Relaxed structures: I41/amd Sn(110) on Fm-3m ScSb(100)

8 cells of Sn(110) on 6 of ScSb(100), with [1-10] along [011]; the film is strained by +0.6% and −2.2% in the plane and +0.7% along its normal. The learned potential PET-MAD placed the film on the substrate, for up to three pairs of terminations. DFT then relaxed up to 6 Å on each side of the interface, with the rest of the substrate held and the rest of the film rigid, and the same atoms of each slab alone.

The strained slab of I41/amd Sn(110) alone (Sn48), relaxed in r2SCAN+rVV10:
48
Lattice="8.3039 0 0 0 12.4558 0 0 0 24" pbc="T T F"
Sn 4.041 0.534 6.795
Sn 8.192 2.091 6.798
Sn 4.04 3.648 6.796
Sn 8.192 5.205 6.797
Sn 4.041 6.762 6.795
Sn 8.193 8.32 6.798
Sn 4.04 9.876 6.796
Sn 8.192 11.434 6.798
Sn 1.782 0.68 8.723
Sn 5.931 2.234 8.723
Sn 1.781 3.794 8.723
Sn 5.931 5.348 8.723
Sn 1.782 6.908 8.722
Sn 5.932 8.461 8.722
Sn 1.781 10.022 8.723
Sn 5.932 11.576 8.723
Sn 8.031 0.345 10.995
Sn 3.878 1.897 10.994
Sn 8.031 3.459 10.995
Sn 3.878 5.011 10.995
Sn 8.031 6.573 10.995
Sn 3.878 8.125 10.994
Sn 8.031 9.687 10.995
Sn 3.878 11.239 10.995
Sn 5.835 0.726 13.023
Sn 1.683 2.283 13.023
Sn 5.835 3.84 13.023
Sn 1.683 5.397 13.023
Sn 5.835 6.954 13.023
Sn 1.683 8.511 13.023
Sn 5.835 10.068 13.023
Sn 1.683 11.625 13.023
Sn 7.915 1.481 15.162
Sn 3.763 3.038 15.162
Sn 7.915 4.595 15.162
Sn 3.763 6.152 15.162
Sn 7.915 7.709 15.162
Sn 3.763 9.266 15.162
Sn 7.915 10.823 15.162
Sn 3.763 12.38 15.162
Sn 1.7 0.741 17.15
Sn 5.852 2.298 17.15
Sn 1.7 3.855 17.15
Sn 5.852 5.412 17.15
Sn 1.7 6.969 17.15
Sn 5.852 8.526 17.15
Sn 1.7 10.083 17.15
Sn 5.852 11.64 17.15
